Relaxed structures: amorphous Er0.5Si0.5O1.5N0.17 on 4H-SiC

The learned potential PET-MAD made the insulator by melting and quenching. DFT then relaxed each cell, the stacks only partly.

A periodic stack with two interfaces, and hydrogen caps where the channel is cut (C120Er19H24N7O68Si139), relaxed in r2SCAN:
377
Lattice="9.2284 5.328 0 -9.2284 5.328 0 0 0 45.6661" pbc="T T T"
Si -3.059 5.353 0.025
Si 0.011 5.353 0.01
Si 3.043 5.35 0.024
Si 1.516 8 0.013
Si 1.55 2.651 0.077
Si -1.538 8 0.074
C -7.707 4.481 0.524
C -0.011 1.782 0.618
C -4.599 4.429 0.554
C -1.531 4.435 0.582
C 1.526 4.441 0.631
C 4.589 4.45 0.585
C 7.688 4.453 0.6
C -6.139 7.085 0.612
C 3.064 7.114 0.644
C 6.138 7.106 0.615
C -3.089 7.118 0.655
C -0.002 7.11 0.678
Si -0.004 1.77 2.508
Si -4.612 4.436 2.485
Si -1.536 4.436 2.503
Si 1.534 4.444 2.525
Si 4.61 4.442 2.494
Si 7.694 4.444 2.501
Si -7.696 4.454 2.469
Si -6.145 7.093 2.502
Si -3.083 7.106 2.523
Si 0.002 7.103 2.535
Si 3.078 7.105 2.515
Si 6.146 7.105 2.499
C -1.538 0.888 3.142
C 1.538 0.888 3.142
C -6.152 3.552 3.142
C -3.076 3.552 3.142
C 0 3.552 3.142
C 3.076 3.552 3.142
C 6.152 3.552 3.142
C -4.614 6.216 3.142
C -1.538 6.216 3.142
C 1.538 6.216 3.142
C 4.614 6.216 3.142
C 0 8.88 3.142
Si -1.538 0.888 5.036
Si 1.538 0.888 5.036
Si -6.152 3.552 5.036
Si -3.076 3.552 5.036
Si 0 3.552 5.036
Si 3.076 3.552 5.036
Si 6.152 3.552 5.036
Si -4.614 6.216 5.036
Si -1.538 6.216 5.036
Si 1.538 6.216 5.036
Si 4.614 6.216 5.036
Si 0 8.88 5.036
C -3.076 1.776 5.666
C 0 1.776 5.666
C 3.076 1.776 5.666
C -7.69 4.44 5.666
C -4.614 4.44 5.666
C -1.538 4.44 5.666
C 1.538 4.44 5.666
C 4.614 4.44 5.666
C 7.69 4.44 5.666
C -3.076 7.104 5.666
C 0 7.104 5.666
C 3.076 7.104 5.666
Si -3.076 1.776 7.554
Si 0 1.776 7.554
Si 3.076 1.776 7.554
Si -7.69 4.44 7.554
Si -4.614 4.44 7.554
Si -1.538 4.44 7.554
Si 1.538 4.44 7.554
Si 4.614 4.44 7.554
Si 7.69 4.44 7.554
Si -3.076 7.104 7.554
Si 0 7.104 7.554
Si 3.076 7.104 7.554
C 0 0 8.178
C -4.614 2.664 8.178
C -1.538 2.664 8.178
C 1.538 2.664 8.178
C 4.614 2.664 8.178
C -6.152 5.328 8.178
C -3.076 5.328 8.178
C 0 5.328 8.178
C 3.076 5.328 8.178
C 6.152 5.328 8.178
C -1.538 7.992 8.178
C 1.538 7.992 8.178
Si 0 0 10.071
Si -4.614 2.664 10.071
Si -1.538 2.664 10.071
Si 1.538 2.664 10.071
Si 4.614 2.664 10.071
Si -6.152 5.328 10.071
Si -3.076 5.328 10.071
Si 0 5.328 10.071
Si 3.076 5.328 10.071
Si 6.152 5.328 10.071
Si -1.538 7.992 10.071
Si 1.538 7.992 10.071
C -3.076 1.776 10.702
C 0 1.776 10.702
C 3.076 1.776 10.702
C -7.69 4.44 10.702
C -4.614 4.44 10.702
C -1.538 4.44 10.702
C 1.538 4.44 10.702
C 4.614 4.44 10.702
C 7.69 4.44 10.702
C -3.076 7.104 10.702
C 0 7.104 10.702
C 3.076 7.104 10.702
H -3.076 1.776 11.772
H 0 1.776 11.772
H 3.076 1.776 11.772
H -7.69 4.44 11.772
H -4.614 4.44 11.772
H -1.538 4.44 11.772
H 1.538 4.44 11.772
H 4.614 4.44 11.772
H 7.69 4.44 11.772
H -3.076 7.104 11.772
H 0 7.104 11.772
H 3.076 7.104 11.772
H -3.076 1.776 15.632
H 0 1.776 15.632
H 3.076 1.776 15.632
H -7.69 4.44 15.632
H -4.614 4.44 15.632
H -1.538 4.44 15.632
H 1.538 4.44 15.632
H 4.614 4.44 15.632
H 7.69 4.44 15.632
H -3.076 7.104 15.632
H 0 7.104 15.632
H 3.076 7.104 15.632
C -3.076 1.776 16.702
C 0 1.776 16.702
C 3.076 1.776 16.702
C -7.69 4.44 16.702
C -4.614 4.44 16.702
C -1.538 4.44 16.702
C 1.538 4.44 16.702
C 4.614 4.44 16.702
C 7.69 4.44 16.702
C -3.076 7.104 16.702
C 0 7.104 16.702
C 3.076 7.104 16.702
Si 0 0 17.333
Si -4.614 2.664 17.333
Si -1.538 2.664 17.333
Si 1.538 2.664 17.333
Si 4.614 2.664 17.333
Si -6.152 5.328 17.333
Si -3.076 5.328 17.333
Si 0 5.328 17.333
Si 3.076 5.328 17.333
Si 6.152 5.328 17.333
Si -1.538 7.992 17.333
Si 1.538 7.992 17.333
C 0 0 19.227
C -4.614 2.664 19.227
C -1.538 2.664 19.227
C 1.538 2.664 19.227
C 4.614 2.664 19.227
C -6.152 5.328 19.227
C -3.076 5.328 19.227
C 0 5.328 19.227
C 3.076 5.328 19.227
C 6.152 5.328 19.227
C -1.538 7.992 19.227
C 1.538 7.992 19.227
Si -3.076 1.776 19.85
Si 0 1.776 19.85
Si 3.076 1.776 19.85
Si -7.69 4.44 19.85
Si -4.614 4.44 19.85
Si -1.538 4.44 19.85
Si 1.538 4.44 19.85
Si 4.614 4.44 19.85
Si 7.69 4.44 19.85
Si -3.076 7.104 19.85
Si 0 7.104 19.85
Si 3.076 7.104 19.85
C -3.076 1.776 21.738
C 0 1.776 21.738
C 3.076 1.776 21.738
C -7.69 4.44 21.738
C -4.614 4.44 21.738
C -1.538 4.44 21.738
C 1.538 4.44 21.738
C 4.614 4.44 21.738
C 7.69 4.44 21.738
C -3.076 7.104 21.738
C 0 7.104 21.738
C 3.076 7.104 21.738
Si -1.538 0.888 22.369
Si 1.538 0.888 22.369
Si -6.152 3.552 22.369
Si -3.076 3.552 22.369
Si 0 3.552 22.369
Si 3.076 3.552 22.369
Si 6.152 3.552 22.369
Si -4.614 6.216 22.369
Si -1.538 6.216 22.369
Si 1.538 6.216 22.369
Si 4.614 6.216 22.369
Si 0 8.88 22.369
C -1.538 0.888 24.262
C 1.538 0.888 24.262
C -6.152 3.552 24.262
C -3.076 3.552 24.262
C 0 3.552 24.262
C 3.076 3.552 24.262
C 6.152 3.552 24.262
C -4.614 6.216 24.262
C -1.538 6.216 24.262
C 1.538 6.216 24.262
C 4.614 6.216 24.262
C 0 8.88 24.262
Si -3.073 1.773 24.883
Si 0.001 1.774 24.863
Si -7.687 4.444 24.897
Si -4.619 4.432 24.911
Si -1.532 4.445 24.906
Si 1.536 4.442 24.928
Si 4.612 4.438 24.881
Si -6.151 7.101 24.915
Si -3.074 7.098 24.901
Si -0.005 7.109 24.897
Si 3.08 7.101 24.883
Si -1.538 9.756 24.896
C -0.003 1.765 26.722
C -3.056 1.767 26.781
C -4.619 4.411 26.816
C -1.515 4.45 26.807
C 4.614 4.43 26.758
C -7.684 4.455 26.78
C -3.075 7.081 26.791
C 0.007 7.124 26.778
C 3.092 7.089 26.753
C -1.536 9.736 26.807
C 1.535 4.441 26.915
C -6.148 7.1 26.858
Si 1.504 2.625 27.412
Si -1.519 2.67 27.359
Si -3.079 5.295 27.45
Si 3.105 5.342 27.433
Si 6.164 5.31 27.376
Si -4.592 7.988 27.394
Si 1.567 8.003 27.385
Si 4.625 7.962 27.391
Si 0 10.644 27.369
Si -6.146 5.294 27.502
Si -0.011 5.397 27.483
Si -1.532 7.949 27.463
O -0.081 0.178 29.017
O -1.36 2.564 29.016
O -3.068 5.206 29.043
O 1.689 8.037 28.961
O 1.289 2.383 29.082
O 4.776 2.763 29.093
N 6.029 5.189 29.14
O -6.127 5.309 29.124
O 3.344 5.467 29.089
O -0.063 5.689 29.099
O 4.724 7.698 29.061
N -1.684 7.924 29.24
Si -0.147 1.676 29.665
Si 4.702 6.169 29.691
Si -3.06 8.857 29.706
Si -0.689 6.724 30.242
Er -6.238 6.946 30.584
Er 2.119 8.705 30.856
Er -3.089 4.829 31.069
O 0.299 7.687 31.137
O -0.261 1.67 31.247
O 5.948 3.687 31.296
O 4.621 6.505 31.297
O 1.908 3.318 31.616
O -7.207 5.357 31.595
N -1.246 5.772 31.559
O -4.406 6.413 31.669
Er -0.297 3.384 32.624
Si 6.531 3.795 32.794
O -2.487 3.6 32.89
Si 4.529 6.073 32.888
Si 2.582 3.655 33.044
O 3.248 5.146 33
O -1.117 9.274 32.971
Er -8.672 5.372 33.121
O 1.665 8.418 33.228
Si -4.423 6.769 33.301
Er -0.32 7.221 33.317
O 5.866 5.189 33.386
O -3.027 7.715 33.519
N 3.475 2.381 33.653
O 4.605 7.299 33.905
O -0.653 1.661 33.956
O 1.308 3.802 34.073
N -4.254 5.292 34.12
Si -2.76 4.521 34.235
Er -5.985 3.718 34.574
O -1.358 5.335 34.597
O -7.476 5.372 34.946
Er 6.746 6.745 35.009
O -2.781 3.482 35.548
Er 2.188 2.394 35.617
O -0.448 8.132 35.694
O 3.638 3.728 36.423
O -3.079 8.248 36.388
O 5.815 5.514 36.633
O 2.695 8.529 36.595
O -0.799 0.823 36.802
O 0.468 3.317 36.83
Er -1.273 4.499 36.775
Er 0.814 9.848 36.78
Si 5.093 4.059 36.898
Si -1.549 7.96 36.874
O 1.618 1.239 37.45
O -1.601 6.491 37.62
Si 0.037 1.98 37.71
O -1.137 9.087 38.018
O -1.575 2.689 38.2
Si 2.822 8.331 38.226
Er 7.076 5.616 38.501
O 5.282 4.111 38.582
O -4.891 3.454 38.707
O 2.427 6.871 38.731
O 1.84 9.54 38.767
O 0.13 1.477 39.339
O 2.879 3.167 39.352
Er -6.949 6.313 39.624
O -0.235 4.941 39.809
Si 4.398 3.474 39.865
Er -1.964 6.262 39.856
Er 1.957 5.287 40.035
O -2.991 4.379 40.224
Si -4.521 3.807 40.255
O -4.039 7.459 40.349
Er -1.185 2.979 40.405
O 4.237 4.726 40.876
O -5.521 4.939 40.914
O 4.455 7.883 41.222
N 7.107 6.48 41.552
O 2.645 1.841 41.748
O 1.902 6.673 41.841
O -1.888 6.525 41.908
O 0.109 2.156 42.091
O 1.571 4.267 42.092
Er 5.098 6.106 42.382
Er -4.581 6.525 42.5
Si 1.565 2.697 42.554
Er 2.926 8.689 42.709
Si -1.131 1.296 42.935
Si 1.52 5.667 43.064
Si -1.474 6.352 43.43
O -0.247 0.236 43.893
O -5.947 5.239 43.898
N -0.009 5.538 43.887
O -1.57 2.505 43.998
O 2.841 5.417 44.024
O 6.164 5.368 44.031
O -2.839 5.531 44.014
O 4.476 7.842 43.955
O -4.611 7.932 44
O 1.632 2.648 44.127
O -1.511 7.824 44.108
O 1.523 7.941 44.069
Si -0.051 0.041 45.557
Si -1.556 2.641 45.641
Si 4.609 2.671 45.618
Si -6.123 5.327 45.558
Si 6.139 5.329 45.633
Si 4.598 7.955 45.602

A periodic stack with two interfaces, and hydrogen caps where the channel is cut (C120Er19H24N7O68Si139), relaxed in r2SCAN:
377
Lattice="9.2284 5.328 0 -9.2284 5.328 0 0 0 46.0658" pbc="T T T"
Si 1.551 7.98 0.046
Si -0.011 5.372 0.065
Si -1.491 8.034 0.073
Si -0.005 0.039 0.349
C -3.091 1.807 0.576
C -0.033 1.828 0.556
C 3.062 1.812 0.594
C -4.616 4.483 0.566
C -1.56 4.491 0.594
C 1.524 4.466 0.609
C 4.62 4.458 0.574
C 3.079 7.126 0.629
C -3.065 7.17 0.615
C 1.529 9.766 0.643
C 7.686 4.468 0.66
C 0.011 7.131 0.698
Si -3.081 1.785 2.467
Si -0.011 1.792 2.513
Si 3.077 1.787 2.49
Si -4.608 4.447 2.479
Si -1.549 4.444 2.489
Si 1.541 4.442 2.497
Si 4.612 4.445 2.48
Si -3.074 7.112 2.513
Si 3.08 7.102 2.504
Si 7.683 4.442 2.561
Si 0.004 7.101 2.552
Si 1.542 9.761 2.555
C -1.538 0.888 3.142
C 1.538 0.888 3.142
C -6.152 3.552 3.142
C -3.076 3.552 3.142
C 0 3.552 3.142
C 3.076 3.552 3.142
C 6.152 3.552 3.142
C -4.614 6.216 3.142
C -1.538 6.216 3.142
C 1.538 6.216 3.142
C 4.614 6.216 3.142
C 0 8.88 3.142
Si -1.538 0.888 5.036
Si 1.538 0.888 5.036
Si -6.152 3.552 5.036
Si -3.076 3.552 5.036
Si 0 3.552 5.036
Si 3.076 3.552 5.036
Si 6.152 3.552 5.036
Si -4.614 6.216 5.036
Si -1.538 6.216 5.036
Si 1.538 6.216 5.036
Si 4.614 6.216 5.036
Si 0 8.88 5.036
C -3.076 1.776 5.666
C 0 1.776 5.666
C 3.076 1.776 5.666
C -7.69 4.44 5.666
C -4.614 4.44 5.666
C -1.538 4.44 5.666
C 1.538 4.44 5.666
C 4.614 4.44 5.666
C 7.69 4.44 5.666
C -3.076 7.104 5.666
C 0 7.104 5.666
C 3.076 7.104 5.666
Si -3.076 1.776 7.554
Si 0 1.776 7.554
Si 3.076 1.776 7.554
Si -7.69 4.44 7.554
Si -4.614 4.44 7.554
Si -1.538 4.44 7.554
Si 1.538 4.44 7.554
Si 4.614 4.44 7.554
Si 7.69 4.44 7.554
Si -3.076 7.104 7.554
Si 0 7.104 7.554
Si 3.076 7.104 7.554
C 0 0 8.178
C -4.614 2.664 8.178
C -1.538 2.664 8.178
C 1.538 2.664 8.178
C 4.614 2.664 8.178
C -6.152 5.328 8.178
C -3.076 5.328 8.178
C 0 5.328 8.178
C 3.076 5.328 8.178
C 6.152 5.328 8.178
C -1.538 7.992 8.178
C 1.538 7.992 8.178
Si 0 0 10.071
Si -4.614 2.664 10.071
Si -1.538 2.664 10.071
Si 1.538 2.664 10.071
Si 4.614 2.664 10.071
Si -6.152 5.328 10.071
Si -3.076 5.328 10.071
Si 0 5.328 10.071
Si 3.076 5.328 10.071
Si 6.152 5.328 10.071
Si -1.538 7.992 10.071
Si 1.538 7.992 10.071
C -3.076 1.776 10.702
C 0 1.776 10.702
C 3.076 1.776 10.702
C -7.69 4.44 10.702
C -4.614 4.44 10.702
C -1.538 4.44 10.702
C 1.538 4.44 10.702
C 4.614 4.44 10.702
C 7.69 4.44 10.702
C -3.076 7.104 10.702
C 0 7.104 10.702
C 3.076 7.104 10.702
H -3.076 1.776 11.772
H 0 1.776 11.772
H 3.076 1.776 11.772
H -7.69 4.44 11.772
H -4.614 4.44 11.772
H -1.538 4.44 11.772
H 1.538 4.44 11.772
H 4.614 4.44 11.772
H 7.69 4.44 11.772
H -3.076 7.104 11.772
H 0 7.104 11.772
H 3.076 7.104 11.772
H -3.076 1.776 15.632
H 0 1.776 15.632
H 3.076 1.776 15.632
H -7.69 4.44 15.632
H -4.614 4.44 15.632
H -1.538 4.44 15.632
H 1.538 4.44 15.632
H 4.614 4.44 15.632
H 7.69 4.44 15.632
H -3.076 7.104 15.632
H 0 7.104 15.632
H 3.076 7.104 15.632
C -3.076 1.776 16.702
C 0 1.776 16.702
C 3.076 1.776 16.702
C -7.69 4.44 16.702
C -4.614 4.44 16.702
C -1.538 4.44 16.702
C 1.538 4.44 16.702
C 4.614 4.44 16.702
C 7.69 4.44 16.702
C -3.076 7.104 16.702
C 0 7.104 16.702
C 3.076 7.104 16.702
Si 0 0 17.333
Si -4.614 2.664 17.333
Si -1.538 2.664 17.333
Si 1.538 2.664 17.333
Si 4.614 2.664 17.333
Si -6.152 5.328 17.333
Si -3.076 5.328 17.333
Si 0 5.328 17.333
Si 3.076 5.328 17.333
Si 6.152 5.328 17.333
Si -1.538 7.992 17.333
Si 1.538 7.992 17.333
C 0 0 19.227
C -4.614 2.664 19.227
C -1.538 2.664 19.227
C 1.538 2.664 19.227
C 4.614 2.664 19.227
C -6.152 5.328 19.227
C -3.076 5.328 19.227
C 0 5.328 19.227
C 3.076 5.328 19.227
C 6.152 5.328 19.227
C -1.538 7.992 19.227
C 1.538 7.992 19.227
Si -3.076 1.776 19.85
Si 0 1.776 19.85
Si 3.076 1.776 19.85
Si -7.69 4.44 19.85
Si -4.614 4.44 19.85
Si -1.538 4.44 19.85
Si 1.538 4.44 19.85
Si 4.614 4.44 19.85
Si 7.69 4.44 19.85
Si -3.076 7.104 19.85
Si 0 7.104 19.85
Si 3.076 7.104 19.85
C -3.076 1.776 21.738
C 0 1.776 21.738
C 3.076 1.776 21.738
C -7.69 4.44 21.738
C -4.614 4.44 21.738
C -1.538 4.44 21.738
C 1.538 4.44 21.738
C 4.614 4.44 21.738
C 7.69 4.44 21.738
C -3.076 7.104 21.738
C 0 7.104 21.738
C 3.076 7.104 21.738
Si -1.538 0.888 22.369
Si 1.538 0.888 22.369
Si -6.152 3.552 22.369
Si -3.076 3.552 22.369
Si 0 3.552 22.369
Si 3.076 3.552 22.369
Si 6.152 3.552 22.369
Si -4.614 6.216 22.369
Si -1.538 6.216 22.369
Si 1.538 6.216 22.369
Si 4.614 6.216 22.369
Si 0 8.88 22.369
C -1.538 0.888 24.262
C 1.538 0.888 24.262
C -6.152 3.552 24.262
C -3.076 3.552 24.262
C 0 3.552 24.262
C 3.076 3.552 24.262
C 6.152 3.552 24.262
C -4.614 6.216 24.262
C -1.538 6.216 24.262
C 1.538 6.216 24.262
C 4.614 6.216 24.262
C 0 8.88 24.262
Si -0.002 1.781 24.88
Si -4.616 4.425 24.921
Si -1.539 4.436 24.864
Si 1.541 4.433 24.918
Si 4.614 4.444 24.919
Si -6.153 7.1 24.877
Si -3.078 7.093 24.853
Si 0.004 7.093 24.895
Si 3.075 7.099 24.946
Si 6.147 7.096 24.908
Si -1.526 9.767 24.885
Si 1.542 9.753 24.898
C -1.538 4.414 26.722
C -6.148 7.074 26.748
C -3.079 7.067 26.716
C -0.007 1.781 26.768
C -4.611 4.392 26.849
C 1.544 4.403 26.832
C 4.632 4.423 26.841
C -0.006 7.054 26.794
C 6.152 7.064 26.797
C -1.489 9.744 26.784
C 1.548 9.725 26.782
C 3.066 7.074 26.865
Si -1.561 2.658 27.349
Si -4.613 7.949 27.32
Si -1.542 7.953 27.298
Si 1.552 2.611 27.418
Si -9.175 5.347 27.352
Si -6.152 5.295 27.401
Si -3.06 5.283 27.369
Si -0.01 5.271 27.407
Si 3.072 5.296 27.53
Si 6.211 5.292 27.454
Si 1.511 7.943 27.508
Si 4.616 7.921 27.55
O 0.228 0.201 29.009
O -1.661 2.892 29.016
O -6.288 5.38 29.027
O -4.463 7.756 28.986
O -1.776 7.917 28.968
O 1.634 2.358 29.057
O -0.176 5.106 29.057
O 3.01 5.178 29.146
O 6.48 5.261 29.066
N -2.838 5.414 29.121
O 1.299 7.875 29.118
O 4.724 7.779 29.155
Si -3.08 7.041 29.559
Si -1.517 4.412 29.741
Si -7.541 5.99 29.914
Er -0.73 9.4 30.424
Er 6.139 6.767 30.481
Er 2.911 3.564 30.631
O -7.897 4.65 30.965
Er 1.73 6.894 31.012
O -3.08 7.423 31.086
O 2.25 1.522 31.22
O -1.465 4.092 31.292
O 1.515 4.85 31.53
O 7.682 5.613 31.637
O 4.751 5.655 31.699
O -0.262 7.626 31.679
O 4.389 3.235 32.568
Er -6.581 5.1 32.62
Si -3.76 7.215 32.566
O -4.671 5.913 32.673
Er 0.026 4.199 32.985
Si 4.682 4.804 33.085
O 2.618 8.032 33.074
Si -0.799 7.43 33.255
N -2.464 7.325 33.6
Er 7.894 5.504 33.743
O -0.019 6.138 33.809
O 3.431 5.518 33.864
O 1.602 3.16 33.968
O -0.311 8.878 33.971
O 5.928 4.679 34.108
O -0.919 2.291 34.207
Si 3.387 7.105 34.209
O -7.874 5.779 34.303
O 4.808 7.693 34.627
Si 1.757 1.952 34.94
O -5.92 7.222 35.486
O 2.423 7.161 35.621
Er 1.189 9.099 35.559
Er -2.964 8.029 35.674
Si -1.006 2.121 35.832
O -5.921 4.652 35.929
O 7.756 5.913 36.103
O 0.714 2.027 36.349
Er -3.998 3.546 36.342
O -1.863 3.271 36.465
Si -5.503 6.089 36.628
O -0.948 8.044 36.586
N -3.778 6.075 36.779
Si 2.67 6.741 37.228
O 0.718 10.165 37.266
O 5.615 3.802 37.373
O 3.356 5.305 37.491
O 1.138 6.901 37.792
O 3.699 7.846 37.812
Si 1.148 0.965 37.861
Si -0.456 7.272 37.935
N -6.41 6.462 38.021
Er 7.733 4.929 38.209
Si -2.996 5.657 38.248
O -1.34 5.901 38.246
Si 4.727 4.778 38.311
O -3.373 4.112 38.533
N 5.812 5.878 38.943
N 0.033 1.214 39.081
O -0.824 8.2 39.208
Er -4.17 2.437 39.55
O 4.025 3.859 39.563
O -3.44 6.488 39.593
Er -5.532 6.843 40.028
Si 0.329 0.851 40.716
Er -1.522 6.63 40.832
O -7.29 5.724 40.931
Si 3.576 4.383 41.096
O 2.442 5.504 41.233
O 8.403 5.146 41.263
O -4.555 2.675 41.608
O 3.186 2.918 41.669
O 0.36 2.06 41.847
O -1.73 4.727 41.795
O 4.82 5.056 41.92
O 0.051 7.128 42.263
O -4.715 5.949 42.356
O -2.788 7.691 42.358
Er 6.796 4.555 42.521
Er 3.403 6.713 42.817
Er 2.313 1.355 42.905
Er -0.134 3.789 42.957
Er -3.418 3.862 42.963
Si -3.797 6.854 43.327
Si 0.038 7.189 43.825
N -1.705 3.001 44.204
O 1.42 2.751 44.377
O 6.398 5.26 44.429
O 3.047 5.375 44.414
O -3.124 5.7 44.369
O 1.423 7.847 44.438
O -4.586 7.851 44.363
O 4.492 8.02 44.377
O -6.434 5.321 44.457
O -0.029 5.639 44.459
O -1.204 8.064 44.489
Si -1.62 2.742 45.851
Si -4.633 2.683 45.996
Si 1.525 2.711 45.996
Si 4.605 2.689 46.033
Si -6.187 5.359 46.027
Si -3.08 5.415 46.048
Si 3.072 5.35 46.003
Si 6.162 5.371 46.005
